Relaxed surfaces of Pd4AsS7 (P21)

Miller indices refer to the conventional cell with roughly a = 8.0 Å, b = 7.1 Å, c = 8.0 Å, beta = 89.3°. A slab's termination, or an adsorbate's site, needn't be the most stable one. Unless it was free, the lattice is the bulk crystal's, which may come from another functional.

A (010) slab (4 As, 16 Pd and 28 S atoms), relaxed in r2SCAN with the first 24 atoms held:
48
Lattice="7.9472 0 0 0.0938 7.9842 0 0 0 26.4032" pbc="T T F"
S 4.115 6.937 5.826
S 4.831 2.108 5.948
S 7.979 2.96 5.95
S 0.968 6.061 5.924
Pd 6.84 0.983 6.472
Pd 6.917 4.978 6.498
Pd 2.926 0.925 6.608
Pd 2.954 5.024 6.632
S 5.829 6.987 7
S 0.982 7.836 7.038
S 4.944 3.855 7.095
As 1.822 2.985 7.277
S 3.838 1.012 9.459
S 6.95 1.883 9.487
S 7.895 5.031 9.457
S 3.124 5.862 9.532
Pd 1.057 2.988 9.92
Pd 1.106 7.007 10.002
Pd 4.988 2.975 10.171
Pd 5.05 7.021 10.17
S 6.976 0.14 10.634
S 2.118 0.995 10.589
S 3.004 4.131 10.673
As 6.163 4.979 10.88
S 0.141 2.951 12.946
S 4.911 2.127 13.05
S 1.089 6.102 12.996
S 4.208 6.973 12.979
Pd 6.931 0.976 13.517
Pd 6.984 4.993 13.457
Pd 2.99 0.962 13.69
Pd 3.051 5.007 13.681
S 5.916 6.99 14.116
S 1.06 7.84 14.141
S 5.026 3.843 14.205
As 1.868 3.002 14.379
S 3.784 0.988 16.513
S 6.916 1.867 16.534
S 7.85 5.023 16.478
S 3.069 5.867 16.592
Pd 1.022 2.976 16.942
Pd 1.043 7.006 17.04
Pd 4.929 2.996 17.099
Pd 5.027 6.986 17.141
S 6.916 0.114 17.694
S 2.061 0.981 17.652
S 2.967 4.107 17.69
As 6.115 4.946 17.908

A (010) slab with H added as an adsorbate (4 As, 1 H, 16 Pd and 28 S atoms), relaxed in r2SCAN with the first 24 atoms held:
49
Lattice="7.9472 0 0 0.0938 7.9842 0 0 0 26.4032" pbc="T T F"
S 4.115 6.937 5.826
S 4.831 2.108 5.948
S 7.979 2.96 5.95
S 0.968 6.061 5.924
Pd 6.84 0.983 6.472
Pd 6.917 4.978 6.498
Pd 2.926 0.925 6.608
Pd 2.954 5.024 6.632
S 5.829 6.987 7
S 0.982 7.836 7.038
S 4.944 3.855 7.095
As 1.822 2.985 7.277
S 3.838 1.012 9.459
S 6.95 1.883 9.487
S 7.895 5.031 9.457
S 3.124 5.862 9.532
Pd 1.057 2.988 9.92
Pd 1.106 7.007 10.002
Pd 4.988 2.975 10.171
Pd 5.05 7.021 10.17
S 6.976 0.14 10.634
S 2.118 0.995 10.589
S 3.004 4.131 10.673
As 6.163 4.979 10.88
S 0.153 2.953 12.968
S 1.097 6.107 13.024
S 4.217 6.985 13.014
S 4.932 2.114 13.076
Pd 6.989 4.997 13.455
Pd 6.951 0.979 13.553
Pd 2.994 0.978 13.681
Pd 3.067 4.998 13.656
S 5.939 6.994 14.145
S 5.037 3.862 14.188
S 1.083 7.857 14.176
As 1.884 3.017 14.401
S 3.828 1.05 16.741
S 8.002 5.063 16.655
S 6.976 1.908 16.769
S 3.116 5.923 16.81
Pd 1.076 3.016 17.209
Pd 1.104 7.049 17.282
Pd 4.978 2.994 17.355
Pd 5.055 7.083 17.385
S 6.965 0.162 17.941
S 2.105 1.029 17.915
S 3.014 4.142 17.943
As 6.128 5.012 17.872
H 6.722 4.979 19.265

A (010) slab with S added as an adsorbate (4 As, 16 Pd and 29 S atoms), relaxed in r2SCAN with the first 24 atoms held:
49
Lattice="7.9472 0 0 0.0938 7.9842 0 0 0 26.4032" pbc="T T F"
S 4.115 6.937 5.826
S 4.831 2.108 5.948
S 7.979 2.96 5.95
S 0.968 6.061 5.924
Pd 6.84 0.983 6.472
Pd 6.917 4.978 6.498
Pd 2.926 0.925 6.608
Pd 2.954 5.024 6.632
S 5.829 6.987 7
S 0.982 7.836 7.038
S 4.944 3.855 7.095
As 1.822 2.985 7.277
S 3.838 1.012 9.459
S 6.95 1.883 9.487
S 7.895 5.031 9.457
S 3.124 5.862 9.532
Pd 1.057 2.988 9.92
Pd 1.106 7.007 10.002
Pd 4.988 2.975 10.171
Pd 5.05 7.021 10.17
S 6.976 0.14 10.634
S 2.118 0.995 10.589
S 3.004 4.131 10.673
As 6.163 4.979 10.88
S 0.129 2.944 12.948
S 4.894 2.12 13.038
S 1.073 6.106 12.979
S 4.19 6.972 12.965
Pd 6.915 0.972 13.514
Pd 6.968 4.989 13.452
Pd 2.97 0.959 13.678
Pd 3.032 5.005 13.662
S 5.896 6.99 14.106
S 1.044 7.834 14.138
S 5.002 3.842 14.179
As 1.854 3 14.381
S 7.893 5.002 16.39
S 3.765 0.967 16.536
S 6.898 1.83 16.545
S 3.058 5.845 16.611
Pd 1.012 2.957 16.933
Pd 1.033 6.973 17.029
Pd 4.905 2.945 17.152
Pd 5.004 6.989 17.193
S 6.915 0.093 17.725
S 2.032 0.958 17.655
S 2.937 4.078 17.713
As 6.079 4.93 17.864
S 6.819 4.861 19.786

A (010) slab with S added as an adsorbate (4 As, 16 Pd and 29 S atoms), relaxed in r2SCAN with the first 24 atoms held:
49
Lattice="7.9472 0 0 0.0938 7.9842 0 0 0 26.4032" pbc="T T F"
S 4.115 6.937 5.826
S 4.831 2.108 5.948
S 7.979 2.96 5.95
S 0.968 6.061 5.924
Pd 6.84 0.983 6.472
Pd 6.917 4.978 6.498
Pd 2.926 0.925 6.608
Pd 2.954 5.024 6.632
S 5.829 6.987 7
S 0.982 7.836 7.038
S 4.944 3.855 7.095
As 1.822 2.985 7.277
S 3.838 1.012 9.459
S 6.95 1.883 9.487
S 7.895 5.031 9.457
S 3.124 5.862 9.532
Pd 1.057 2.988 9.92
Pd 1.106 7.007 10.002
Pd 4.988 2.975 10.171
Pd 5.05 7.021 10.17
S 6.976 0.14 10.634
S 2.118 0.995 10.589
S 3.004 4.131 10.673
As 6.163 4.979 10.88
S 0.127 2.959 12.963
S 1.071 6.101 13.021
S 4.202 6.978 12.987
S 4.904 2.142 13.056
Pd 6.92 0.984 13.541
Pd 6.968 4.997 13.471
Pd 2.977 0.97 13.703
Pd 3.041 5.017 13.689
S 5.909 6.992 14.13
S 5.012 3.854 14.224
S 1.043 7.839 14.167
As 1.857 3.027 14.388
S 3.775 0.951 16.33
S 6.984 1.841 16.444
S 7.814 5.018 16.706
S 3.08 5.916 16.805
Pd 1.089 2.992 16.919
Pd 4.989 2.951 17.04
Pd 1.013 6.994 17.194
Pd 4.942 7.199 17.457
S 2.118 0.992 17.569
S 6.93 0.256 17.815
S 3.04 4.072 17.767
As 6.528 4.223 18.439
S 5.629 5.989 19.296
